Relaxed point defects in AlTe2Ag4I3 (I-4m2)

Each is one defect in a periodic cell, named by the atoms that it adds and removes. Nearby atoms may have rearranged, and its site needn't be the most stable one. Unless it was free, the lattice is the bulk crystal's, which may come from another functional.

One I vacancy (Ag20Al5I14Te10, charge +1), relaxed in r2SCAN+rVV10:
49
Lattice="8.8051 4.4025 0 4.4025 -8.8051 0 2.2013 2.2013 -16.86" pbc="T T T"
Al 11.016 -2.216 -16.85
Te 6.602 -4.403 -15.38
Te 10.996 -4.422 -15.369
Te 6.634 0 -15.375
Te 11.025 -0.005 -15.369
Te 10.984 4.397 -15.372
Ag 8.785 -4.418 -13.766
Ag 4.409 0.005 -13.815
Ag 8.83 -0.013 -13.751
Ag 13.228 0.018 -13.758
Ag 8.787 4.408 -13.746
I 8.843 -2.229 -11.967
I 13.178 -2.18 -11.966
I 4.349 -2.187 -11.946
I 4.455 2.187 -11.948
I 8.804 2.196 -11.941
Ag 6.612 -1.115 -10.779
Ag 2.199 1.103 -10.78
Ag 11.012 -2.203 -10.176
Ag 6.629 1.799 -10.2
Ag 10.975 2.591 -10.201
I 10.855 -4.546 -8.669
I 11.17 0.134 -8.662
I 6.743 -0.156 -8.202
I 2.064 0.142 -8.205
Ag 4.403 -0.001 -6.687
Ag 9.206 0.023 -6.68
Ag 8.406 4.379 -6.677
Ag 9.895 -4.398 -6.098
Ag 12.126 -0.005 -6.087
I 4.399 -6.664 -4.922
I 4.417 -2.171 -4.901
I 8.819 -2.147 -4.925
I 4.39 2.175 -4.907
I 8.807 2.197 -4.939
Ag 6.602 -6.596 -3.099
Ag 2.193 -2.19 -3.117
Ag 6.609 -2.225 -3.101
Ag 11.01 -2.199 -3.074
Ag 6.608 2.186 -3.119
Te 6.619 -4.409 -1.489
Te 11.003 -4.42 -1.496
Te 2.193 0.003 -1.493
Te 6.614 -0.014 -1.503
Te 11.018 0.017 -1.488
Al 4.418 -4.401 -0.004
Al 4.407 -0.005 -0.017
Al 8.81 -0.009 -0.004
Al 8.8 4.397 -0.004

One I vacancy (Ag20Al5I14Te10, charge -1), relaxed in r2SCAN+rVV10:
49
Lattice="8.8051 4.4025 0 4.4025 -8.8051 0 2.2013 2.2013 -16.86" pbc="T T T"
Te 6.602 -4.402 -15.339
Te 11.015 -4.394 -15.327
Te 6.579 0 -15.329
Te 10.985 0.001 -15.323
Te 11.017 4.407 -15.34
Ag 8.812 -4.424 -13.633
Ag 8.777 -0.101 -13.619
Ag 4.389 -0.01 -13.585
Ag 13.191 0.018 -13.638
Ag 8.821 4.492 -13.626
I 8.806 2.196 -11.875
I 8.658 -2.262 -11.753
I 4.595 -2.217 -11.777
I 13.344 -2.154 -11.771
I 4.217 2.217 -11.767
Ag 11.012 -2.208 -10.159
Ag 6.534 2.071 -10.132
Ag 11.084 2.323 -10.143
Ag 6.686 -5.796 -9.418
Ag 6.671 -3.045 -9.407
I 6.668 -0.251 -8.49
I 2.162 0.226 -8.482
I 10.769 -4.465 -8.396
I 11.257 0.052 -8.391
Ag 5.227 -4.44 -7.462
Ag 7.983 -4.426 -7.351
Ag 8.681 4.47 -6.753
Ag 8.933 -0.072 -6.74
Ag 4.419 -0.019 -6.714
I 4.431 -6.418 -5.118
I 4.428 -2.352 -5.101
I 8.793 -2.398 -5.11
I 4.366 2.335 -5.116
I 8.805 2.199 -5.004
Ag 6.611 -2.195 -3.255
Ag 11.028 -2.2 -3.304
Ag 6.599 -6.598 -3.242
Ag 2.281 -2.207 -3.219
Ag 6.522 2.22 -3.233
Te 6.599 -4.394 -1.528
Te 11.003 -4.378 -1.54
Te 2.207 0.009 -1.54
Te 6.596 0.002 -1.543
Te 10.994 -0.026 -1.542
Al 4.403 -8.8 -0.013
Al 4.392 -4.404 -0.006
Al 8.8 -4.395 -0.003
Al 4.403 0.003 0.001
Al 8.796 0.002 -0.007
